Relaxed structures: Zn(0001) on BaF2(110) (fluorite structure)

The metal film is strained to fit the substrate, and the learned potential PET-MAD placed it. DFT then relaxed the substrate's upper half and the film's two nearest planes, with the rest of the film rigid.

The interface (12 Ba, 24 F and 56 Zn atoms), relaxed in r2SCAN+rVV10:
92
Lattice="4.3568 0 0 0 18.4845 0 0 0 27.8134" pbc="T T F"
Ba 4.356 0 5.547
F 2.179 1.425 5.513
F 2.181 4.732 5.5
Ba 4.356 6.162 5.547
F 2.179 7.587 5.513
F 2.181 10.894 5.5
Ba 4.356 12.323 5.547
F 2.179 13.748 5.513
F 2.181 17.055 5.5
F 0 1.54 7.596
Ba 2.178 3.081 7.596
F 0 4.621 7.596
F 0 7.702 7.596
Ba 2.178 9.242 7.596
F 0 10.783 7.596
F 0 13.863 7.596
Ba 2.178 15.404 7.596
F 0 16.944 7.596
F 2.176 10.818 9.743
F 2.175 1.532 9.767
F 2.177 7.691 9.835
Ba 4.355 12.329 9.817
F 2.176 13.864 9.846
F 2.175 16.925 9.786
Ba 4.353 18.464 9.815
F 2.177 4.643 9.858
Ba 4.355 6.171 9.886
F 4.353 1.699 11.784
F 4.354 10.653 11.774
F 4.35 16.704 11.768
Ba 2.174 3.023 11.882
Ba 2.176 9.314 11.855
Ba 2.171 15.398 11.904
F 4.355 7.756 12.13
F 4.353 4.678 12.175
F 4.35 13.681 12.22
Zn 0.001 5.066 14.307
Zn 4.35 13.08 14.27
Zn 0.005 7.726 14.394
Zn 4.354 10.404 14.873
Zn 4.347 18.313 14.934
Zn 4.347 2.484 15.04
Zn 2.187 6.411 14.953
Zn 2.175 11.747 14.985
Zn 2.169 1.146 15.117
Zn 4.348 15.658 15.089
Zn 2.168 3.834 15.182
Zn 2.176 9.03 15.166
Zn 2.169 14.312 15.184
Zn 2.169 16.998 15.156
Zn 2.862 5.149 17.398
Zn 0.67 6.441 17.423
Zn 2.86 7.733 17.41
Zn 0.667 9.054 17.422
Zn 2.863 10.388 17.405
Zn 0.674 11.698 17.41
Zn 2.86 12.997 17.422
Zn 0.682 1.16 17.452
Zn 2.865 2.494 17.463
Zn 0.671 3.83 17.459
Zn 0.669 14.313 17.456
Zn 2.863 15.652 17.476
Zn 0.681 16.994 17.469
Zn 2.868 18.321 17.474
Zn 2.143 1.15 19.823
Zn 4.322 2.471 19.823
Zn 2.143 3.791 19.823
Zn 4.322 5.112 19.823
Zn 2.143 6.432 19.823
Zn 4.322 7.752 19.823
Zn 2.143 9.072 19.823
Zn 4.322 10.393 19.823
Zn 2.143 11.713 19.823
Zn 4.322 13.033 19.823
Zn 2.143 14.354 19.823
Zn 4.322 15.674 19.823
Zn 2.143 16.994 19.823
Zn 4.322 18.315 19.823
Zn 0.691 1.15 22.193
Zn 2.869 2.471 22.193
Zn 0.691 3.791 22.193
Zn 2.869 5.111 22.193
Zn 0.691 6.432 22.193
Zn 2.869 7.752 22.193
Zn 0.691 9.072 22.193
Zn 2.869 10.393 22.193
Zn 0.691 11.713 22.193
Zn 2.869 13.033 22.193
Zn 0.691 14.354 22.193
Zn 2.869 15.674 22.193
Zn 0.691 16.994 22.193
Zn 2.869 18.315 22.193

The substrate's slab alone (12 Ba and 24 F atoms), relaxed in r2SCAN+rVV10:
36
Lattice="4.3568 0 0 0 18.4845 0 0 0 27.8134" pbc="T T F"
Ba 4.356 0 5.547
F 2.179 1.425 5.513
F 2.181 4.732 5.5
Ba 4.356 6.162 5.547
F 2.179 7.587 5.513
F 2.181 10.894 5.5
Ba 4.356 12.323 5.547
F 2.179 13.748 5.513
F 2.181 17.055 5.5
F 0 1.54 7.596
Ba 2.178 3.081 7.596
F 0 4.621 7.596
F 0 7.702 7.596
Ba 2.178 9.242 7.596
F 0 10.783 7.596
F 0 13.863 7.596
Ba 2.178 15.404 7.596
F 0 16.944 7.596
F 2.18 1.546 9.793
F 2.18 4.618 9.793
F 2.18 7.707 9.793
F 2.18 10.78 9.793
F 2.18 13.869 9.793
F 2.18 16.941 9.793
Ba 0.002 0.001 9.851
Ba 0.002 6.162 9.851
Ba 0.002 12.324 9.851
Ba 2.181 3.083 11.843
Ba 2.181 9.244 11.843
Ba 2.181 15.406 11.843
F 0.002 1.646 11.905
F 0.002 4.519 11.905
F 0.002 7.808 11.905
F 0.002 10.681 11.905
F 0.002 13.969 11.905
F 0.002 16.842 11.905

The strained film alone (56 Zn atoms), relaxed in r2SCAN+rVV10:
56
Lattice="4.3568 0 0 0 18.4845 0 0 0 27.8134" pbc="T T F"
Zn 2.106 1.028 14.056
Zn 4.285 2.348 14.056
Zn 2.106 3.668 14.056
Zn 4.285 4.989 14.056
Zn 2.106 6.309 14.056
Zn 4.285 7.629 14.056
Zn 2.106 8.95 14.056
Zn 4.285 10.27 14.056
Zn 2.106 11.59 14.056
Zn 4.285 12.91 14.056
Zn 2.106 14.231 14.056
Zn 4.285 15.551 14.056
Zn 2.106 16.872 14.056
Zn 4.285 18.192 14.056
Zn 0.628 1.028 16.505
Zn 2.806 2.348 16.505
Zn 0.628 3.669 16.505
Zn 2.806 4.989 16.505
Zn 0.628 6.309 16.505
Zn 2.806 7.63 16.505
Zn 0.628 8.95 16.505
Zn 2.806 10.27 16.505
Zn 0.628 11.591 16.505
Zn 2.806 12.911 16.505
Zn 0.628 14.231 16.505
Zn 2.806 15.552 16.505
Zn 0.628 16.872 16.505
Zn 2.806 18.192 16.505
Zn 2.091 1.028 18.891
Zn 4.269 2.348 18.891
Zn 2.091 3.669 18.891
Zn 4.269 4.989 18.891
Zn 2.091 6.309 18.891
Zn 4.269 7.63 18.891
Zn 2.091 8.95 18.891
Zn 4.269 10.27 18.891
Zn 2.091 11.59 18.891
Zn 4.269 12.911 18.891
Zn 2.091 14.231 18.891
Zn 4.269 15.552 18.891
Zn 2.091 16.872 18.891
Zn 4.269 18.192 18.891
Zn 0.639 1.028 21.262
Zn 2.817 2.348 21.262
Zn 0.639 3.669 21.262
Zn 2.817 4.989 21.262
Zn 0.639 6.309 21.262
Zn 2.817 7.629 21.262
Zn 0.639 8.95 21.262
Zn 2.817 10.27 21.262
Zn 0.639 11.59 21.262
Zn 2.817 12.911 21.262
Zn 0.639 14.231 21.262
Zn 2.817 15.552 21.262
Zn 0.639 16.872 21.262
Zn 2.817 18.192 21.262
